Relaxed structures: P-4m2 AlGaAs2(112) [zincblende (110)] on F-43m CdTe(110)

2 cells of AlGaAs2(112) on 3 of CdTe(110), with [11-1] along [1-1-2]; the film is strained by +0.0% and −0.2% in the plane and +0.1% along its normal. The learned potential PET-MAD placed the film on the substrate, for up to three pairs of terminations. DFT then relaxed up to 6 Å on each side of the interface, with the rest of the substrate held and the rest of the film rigid, and the same atoms of each slab alone.

The strained slab of P-4m2 AlGaAs2(112) [zincblende (110)] alone (22 Al, 44 As and 22 Ga atoms), relaxed in r2SCAN+rVV10:
88
Lattice="4.6152 6.5269 0 -9.2304 6.5269 0 0 0 33.6" pbc="T T F"
As 2.777 4.905 6.547
As -1.838 8.169 6.546
As 0.494 1.63 6.551
As -4.121 4.893 6.551
Ga -2.012 5.859 7.233
Ga -6.627 9.122 7.233
Al 0.282 9.11 7.236
Al -4.333 12.374 7.236
Al -0.509 2.335 8.684
Al -5.123 5.598 8.684
Ga 1.797 5.607 8.706
Ga -2.818 8.871 8.706
As -0.517 4.789 8.804
As -5.132 8.052 8.804
As 1.79 8.059 8.799
As -2.825 11.323 8.799
As 0.607 1.559 10.761
As -4.008 4.822 10.761
As 2.919 4.808 10.769
Al -1.687 5.618 10.806
As -1.696 8.072 10.769
Al -6.302 8.881 10.806
Ga 0.62 8.892 10.81
Ga -3.996 12.155 10.81
Ga -0.519 2.358 12.792
As -0.524 4.809 12.79
Ga -5.134 5.622 12.792
Al 1.787 5.619 12.789
As -5.139 8.073 12.79
As 1.785 8.065 12.793
Al -2.828 8.882 12.789
As -2.83 11.328 12.793
As 0.627 1.532 14.797
As -3.988 4.795 14.797
As 2.934 4.803 14.794
Ga -1.677 5.616 14.796
As -1.682 8.067 14.794
Ga -6.292 8.879 14.796
Al 0.629 8.876 14.793
Al -3.986 12.14 14.793
Al -0.529 2.343 16.798
As -0.531 4.789 16.801
Al -5.144 5.607 16.798
Ga 1.78 5.61 16.801
As -5.146 8.053 16.801
As 1.776 8.061 16.798
Ga -2.835 8.873 16.801
As -2.84 11.324 16.798
As 0.617 1.528 18.803
As -3.998 4.791 18.803
As 2.926 4.783 18.806
Al -1.687 5.601 18.802
As -1.689 8.047 18.806
Al -6.303 8.864 18.802
Ga 0.622 8.867 18.805
Ga -3.993 12.131 18.805
Ga -0.536 2.334 20.81
As -0.54 4.785 20.807
Ga -5.151 5.598 20.81
Al 1.77 5.595 20.806
As -5.156 8.049 20.807
As 1.768 8.041 20.81
Al -2.845 8.858 20.806
As -2.847 11.304 20.81
As 0.586 1.533 22.837
As -4.03 4.797 22.837
As 2.909 4.802 22.819
Ga -1.711 5.608 22.794
As -1.706 8.066 22.819
Ga -6.326 8.872 22.794
Al 0.611 8.872 22.79
Al -4.004 12.135 22.79
As -0.536 4.777 24.801
As -5.152 8.041 24.801
As 1.78 8.047 24.788
As -2.835 11.31 24.788
Al -0.521 2.333 24.911
Al -5.137 5.596 24.911
Ga 1.777 5.589 24.886
Ga -2.838 8.852 24.886
Al -2.028 5.846 26.373
Al -6.643 9.11 26.373
Ga 0.268 9.098 26.358
Ga -4.348 12.362 26.358
As 0.478 1.615 27.035
As -4.138 4.879 27.035
As 2.766 4.899 27.044
As -1.849 8.162 27.044
